Relaxed structures from a DFT study of Y in place of Al at the 180° domain wall on (10-10) in wurtzite AlN

They can include metastable forms and reference structures, such as a clean host or a free molecule. Learned potentials proposed many of the starting structures, and made any amorphous part.

The defect with the wall at one place (Al107N108Y), relaxed in r2SCAN+rVV10:
216
Lattice="10.0516 0 0 0 9.1249 0 0.0001 1.5206 23.7574" pbc="T T T"
N 2.691 2.196 0.927
Al 4.598 2.196 0.931
N 7.714 2.196 0.923
Al 9.623 2.196 0.923
N 2.691 5.24 0.927
Al 4.598 5.24 0.931
N 7.714 5.239 0.923
Al 9.623 5.24 0.924
N 2.69 8.28 0.928
Al 4.598 8.28 0.932
N 7.714 8.28 0.925
Al 9.623 8.28 0.927
N 0.194 0.677 1.764
Al 2.07 0.676 1.761
N 5.22 0.676 1.773
Al 7.096 0.676 1.76
N 0.195 3.718 1.756
Al 2.07 3.718 1.757
N 5.22 3.718 1.77
Al 7.095 3.718 1.757
N 0.194 6.759 1.765
Al 2.07 6.76 1.762
N 5.22 6.76 1.773
Al 7.096 6.759 1.76
N 2.695 0.676 3.523
Al 4.581 0.676 3.529
N 7.72 0.677 3.522
Al 9.608 0.678 3.519
N 2.696 3.718 3.517
Al 4.581 3.718 3.525
N 7.719 3.718 3.517
Al 9.606 3.718 3.506
N 2.695 6.759 3.523
Al 4.581 6.76 3.529
N 7.72 6.759 3.522
Al 9.608 6.758 3.519
N 0.181 2.205 4.376
Al 2.073 2.2 4.39
N 5.207 2.199 4.396
Al 7.096 2.199 4.392
N 0.181 5.231 4.376
Al 2.073 5.236 4.39
N 5.207 5.237 4.397
Al 7.096 5.237 4.392
N 0.183 8.28 4.38
Al 2.073 8.28 4.394
N 5.206 8.28 4.4
Al 7.098 8.28 4.394
N 2.694 2.202 6.145
N 7.714 2.202 6.149
Al 9.603 2.213 6.124
N 2.694 5.234 6.145
N 7.714 5.233 6.149
Al 9.603 5.223 6.124
N 7.72 8.28 6.15
Al 9.611 8.28 6.132
Al 4.582 2.2 6.151
Al 4.582 5.236 6.151
N 2.69 8.28 6.155
Al 4.581 8.28 6.156
N 0.177 0.7 6.969
Al 2.064 0.683 7.018
N 5.208 0.679 7.026
Al 7.096 0.678 7.02
N 0.177 3.718 7.024
Al 2.07 3.718 7.026
N 5.201 3.718 7.036
Al 7.09 3.718 7.03
N 0.177 6.736 6.969
Al 2.064 6.752 7.018
N 5.208 6.757 7.026
Al 7.096 6.758 7.02
Al 9.613 0.692 8.714
Al 9.613 6.743 8.714
N 2.698 0.703 8.77
Al 4.571 0.694 8.777
N 7.712 0.668 8.784
N 2.683 3.718 8.786
Al 4.578 3.718 8.793
N 7.717 3.718 8.788
Al 9.606 3.718 8.782
N 2.698 6.733 8.77
Al 4.571 6.741 8.777
N 7.712 6.768 8.784
N 0.269 8.28 9.415
Al 2.11 8.28 9.61
N 5.128 8.28 9.647
Al 7.004 8.28 9.627
N 0.162 2.188 9.666
Al 2.058 2.199 9.664
N 5.208 2.198 9.672
Al 7.094 2.194 9.658
N 0.162 5.247 9.666
Al 2.058 5.237 9.664
N 5.208 5.237 9.672
Al 7.094 5.242 9.658
N 2.708 2.223 11.411
Al 4.566 2.22 11.431
N 7.715 2.182 11.425
Al 9.6 2.234 11.443
N 2.708 5.212 11.411
Al 4.566 5.215 11.431
Al 9.6 5.201 11.444
N 7.715 5.254 11.425
N 2.638 8.28 11.424
Al 4.552 8.28 11.436
N 7.423 8.28 11.418
Y 9.598 8.28 11.443
N 0.152 3.718 12.289
Al 2.057 3.718 12.275
N 5.213 3.718 12.286
Al 7.115 3.718 12.275
Al 2.146 6.716 12.318
N 5.094 6.74 12.313
Al 6.988 6.734 12.275
Al 2.146 9.845 12.318
N 5.094 9.821 12.313
Al 6.988 9.827 12.275
N 0.282 0.883 12.397
N 0.282 6.552 12.397
Al 0.26 3.718 14.14
N 2.173 3.718 14.129
Al 5.314 3.718 14.139
N 7.224 3.718 14.124
N 7.181 6.754 14.118
N 7.181 9.806 14.118
Al 0.337 6.721 14.198
N 2.244 6.761 14.175
Al 5.263 6.753 14.161
Al 0.336 9.84 14.198
N 2.244 9.799 14.175
Al 5.263 9.807 14.161
Al 7.821 8.28 14.947
Al 2.813 2.215 14.993
N 4.685 2.215 15.001
Al 7.828 2.191 14.969
N 9.703 2.209 15.022
Al 2.813 5.22 14.993
N 4.685 5.221 15.001
Al 7.828 5.244 14.969
N 9.703 5.226 15.022
Al 2.829 8.28 15.012
N 4.694 8.28 15.011
N 9.716 8.28 14.961
N 7.204 2.197 16.735
N 7.204 5.238 16.735
Al 0.284 8.28 16.743
N 7.217 8.28 16.725
Al 0.29 2.207 16.766
N 2.178 2.203 16.751
Al 5.32 2.201 16.753
Al 0.29 5.229 16.766
N 2.178 5.233 16.751
Al 5.32 5.234 16.753
N 2.172 8.28 16.756
Al 5.331 8.28 16.756
Al 2.802 3.718 17.628
N 4.692 3.718 17.625
Al 7.824 3.718 17.611
N 9.713 3.718 17.637
Al 2.8 6.758 17.619
N 4.692 6.759 17.617
Al 7.828 6.759 17.607
N 9.717 6.76 17.616
Al 2.8 9.803 17.619
N 4.692 9.801 17.617
Al 7.828 9.802 17.606
N 9.717 9.8 17.616
Al 0.285 3.718 19.385
N 2.176 3.718 19.381
Al 5.312 3.718 19.378
N 7.202 3.718 19.369
Al 0.286 6.761 19.373
N 2.177 6.758 19.375
Al 5.312 6.759 19.373
N 7.203 6.76 19.364
Al 0.286 9.8 19.373
N 2.177 9.802 19.375
Al 5.312 9.802 19.373
N 7.203 9.8 19.364
Al 2.803 2.196 20.244
N 4.689 2.196 20.247
Al 7.827 2.196 20.236
N 9.714 2.193 20.246
Al 2.802 5.239 20.244
N 4.689 5.239 20.247
Al 7.827 5.239 20.236
N 9.714 5.242 20.246
Al 2.802 8.28 20.24
N 4.689 8.28 20.244
Al 7.828 8.28 20.235
N 9.714 8.28 20.243
Al 0.288 2.195 22.006
N 2.164 2.196 21.999
Al 5.314 2.196 22.007
N 7.189 2.196 21.992
Al 0.288 5.24 22.006
N 2.164 5.239 21.999
Al 5.314 5.239 22.007
N 7.189 5.239 21.992
Al 0.288 8.281 22.003
N 2.164 8.28 21.996
Al 5.314 8.28 22.005
N 7.189 8.281 21.991
Al 2.787 3.717 22.837
N 4.695 3.717 22.84
Al 7.811 3.717 22.832
N 9.718 3.717 22.834
Al 2.787 6.761 22.837
N 4.695 6.76 22.84
Al 7.811 6.76 22.832
N 9.718 6.761 22.835
Al 2.787 9.8 22.838
N 4.695 9.8 22.841
Al 7.811 9.8 22.834
N 9.719 9.8 22.838

The defect with the wall at one place (Al107N108Y), relaxed in r2SCAN+rVV10:
216
Lattice="10.0516 0 0 0 9.1249 0 0.0001 1.5206 23.7574" pbc="T T T"
N 2.692 2.196 0.925
Al 4.599 2.196 0.928
N 7.716 2.196 0.925
Al 9.624 2.196 0.924
N 2.692 5.24 0.925
Al 4.599 5.24 0.929
N 7.715 5.24 0.925
Al 9.623 5.24 0.925
N 2.692 8.28 0.927
Al 4.599 8.28 0.93
N 7.715 8.28 0.927
Al 9.624 8.28 0.929
N 0.196 0.677 1.765
Al 2.072 0.676 1.76
N 5.221 0.676 1.771
Al 7.097 0.676 1.762
N 0.197 3.718 1.757
Al 2.073 3.718 1.756
N 5.221 3.718 1.768
Al 7.096 3.718 1.758
N 0.196 6.759 1.766
Al 2.072 6.76 1.761
N 5.221 6.76 1.772
Al 7.097 6.76 1.762
N 2.698 0.676 3.522
Al 4.585 0.676 3.528
N 7.723 0.677 3.523
Al 9.611 0.678 3.52
N 2.7 3.718 3.516
Al 4.584 3.718 3.524
N 7.722 3.718 3.519
Al 9.608 3.718 3.507
N 2.698 6.759 3.523
Al 4.584 6.759 3.529
N 7.723 6.759 3.524
Al 9.611 6.758 3.521
N 0.185 2.205 4.377
Al 2.077 2.2 4.39
N 5.21 2.199 4.396
Al 7.1 2.199 4.394
N 0.185 5.23 4.377
Al 2.077 5.236 4.39
N 5.21 5.237 4.396
Al 7.1 5.237 4.394
N 0.187 8.28 4.381
Al 2.077 8.28 4.394
N 5.21 8.28 4.399
Al 7.102 8.28 4.396
N 2.699 2.202 6.145
Al 9.608 2.215 6.125
N 2.699 5.233 6.145
Al 9.608 5.221 6.125
Al 9.616 8.28 6.134
Al 4.587 2.2 6.15
N 7.719 2.203 6.152
Al 4.587 5.236 6.15
N 7.719 5.233 6.152
N 2.695 8.28 6.154
Al 4.586 8.28 6.156
N 7.725 8.28 6.152
N 0.182 0.701 6.969
Al 2.07 0.684 7.017
N 5.214 0.68 7.025
Al 7.102 0.678 7.025
N 0.182 3.718 7.03
Al 2.076 3.718 7.028
N 5.207 3.718 7.035
Al 7.096 3.718 7.035
N 0.182 6.735 6.969
Al 2.07 6.752 7.017
N 5.214 6.756 7.025
Al 7.102 6.758 7.025
Al 9.619 0.694 8.712
Al 9.619 6.742 8.712
N 2.705 0.705 8.768
Al 4.577 0.696 8.774
N 7.719 0.667 8.79
N 2.689 3.718 8.787
Al 4.584 3.718 8.791
N 7.723 3.718 8.793
Al 9.611 3.718 8.788
N 2.705 6.731 8.768
Al 4.577 6.74 8.774
N 7.719 6.769 8.79
N 0.282 8.28 9.403
Al 2.123 8.28 9.61
N 5.13 8.28 9.643
Al 7.007 8.28 9.639
N 0.169 2.187 9.674
Al 2.068 2.199 9.669
N 5.215 2.199 9.671
Al 7.104 2.194 9.671
N 0.169 5.249 9.674
Al 2.068 5.237 9.669
N 5.215 5.237 9.671
Al 7.104 5.242 9.671
N 2.704 2.219 11.417
Al 4.576 2.216 11.424
N 7.715 2.185 11.436
N 2.704 5.217 11.417
Al 4.576 5.22 11.424
N 7.715 5.25 11.436
N 2.633 8.28 11.427
Al 4.572 8.28 11.431
N 7.42 8.28 11.428
Y 9.604 8.28 11.417
Al 9.615 2.234 11.451
Al 9.615 5.201 11.451
N 0.176 3.718 12.33
Al 2.058 3.718 12.309
N 5.214 3.718 12.315
Al 7.098 3.718 12.308
Al 2.119 6.717 12.337
N 5.127 6.738 12.327
Al 7 6.737 12.321
Al 2.119 9.843 12.337
N 5.127 9.822 12.327
Al 7 9.824 12.321
N 0.278 0.872 12.445
N 0.279 6.563 12.445
N 2.696 3.718 14.071
Al 4.579 3.718 14.078
N 7.731 3.718 14.066
Al 9.609 3.718 14.097
Al 9.611 6.716 14.134
N 2.71 6.756 14.107
Al 4.571 6.755 14.105
N 7.727 6.756 14.055
N 2.71 9.804 14.107
Al 4.571 9.806 14.105
N 7.727 9.805 14.055
Al 9.611 9.844 14.134
Al 2.069 2.203 14.933
N 5.205 2.203 14.923
Al 7.111 2.201 14.917
Al 2.069 5.232 14.933
N 5.205 5.232 14.923
Al 7.111 5.235 14.917
N 0.157 8.28 14.925
Al 2.071 8.28 14.923
N 5.213 8.28 14.917
Al 7.118 8.28 14.909
N 0.161 2.223 14.982
N 0.162 5.212 14.982
Al 0.279 2.207 16.812
N 2.187 2.2 16.783
Al 5.301 2.199 16.773
N 7.21 2.198 16.767
Al 0.279 5.229 16.812
N 2.187 5.235 16.783
Al 5.301 5.237 16.773
N 7.21 5.238 16.767
Al 0.268 8.28 16.781
N 2.173 8.28 16.772
Al 5.308 8.28 16.768
N 7.217 8.28 16.761
Al 2.807 3.718 17.617
N 4.682 3.718 17.619
Al 7.826 3.718 17.61
Al 2.802 6.762 17.606
N 4.68 6.762 17.611
Al 7.828 6.759 17.605
N 9.703 6.761 17.627
Al 2.802 9.799 17.606
N 4.68 9.799 17.611
Al 7.828 9.802 17.605
N 9.702 9.8 17.626
N 9.699 3.718 17.651
Al 0.287 3.718 19.397
N 2.176 3.718 19.378
Al 5.312 3.718 19.377
N 7.199 3.718 19.371
Al 0.286 6.761 19.383
N 2.175 6.76 19.371
Al 5.311 6.76 19.372
N 7.199 6.76 19.367
Al 0.287 9.799 19.382
N 2.175 9.8 19.37
Al 5.311 9.8 19.372
N 7.199 9.801 19.366
Al 2.8 2.195 20.239
N 4.687 2.195 20.241
Al 7.824 2.196 20.236
Al 2.8 5.24 20.239
N 4.687 5.24 20.241
Al 7.824 5.239 20.236
Al 2.799 8.28 20.237
N 4.687 8.28 20.24
Al 7.824 8.28 20.235
N 9.712 8.28 20.247
N 9.712 2.193 20.25
N 9.712 5.242 20.25
Al 0.288 2.195 22.009
N 2.164 2.196 21.997
Al 5.314 2.196 22.003
N 7.188 2.196 21.994
Al 0.288 5.24 22.009
N 2.164 5.239 21.997
Al 5.313 5.239 22.003
N 7.188 5.239 21.994
Al 0.288 8.281 22.006
N 2.164 8.281 21.995
Al 5.314 8.281 22.003
N 7.189 8.281 21.993
Al 2.787 3.717 22.834
N 4.695 3.717 22.837
Al 7.811 3.717 22.833
N 9.719 3.717 22.836
Al 2.787 6.76 22.835
N 4.695 6.76 22.837
Al 7.811 6.76 22.834
N 9.718 6.761 22.837
Al 2.787 9.8 22.837
N 4.695 9.8 22.839
Al 7.811 9.8 22.835
N 9.719 9.8 22.84
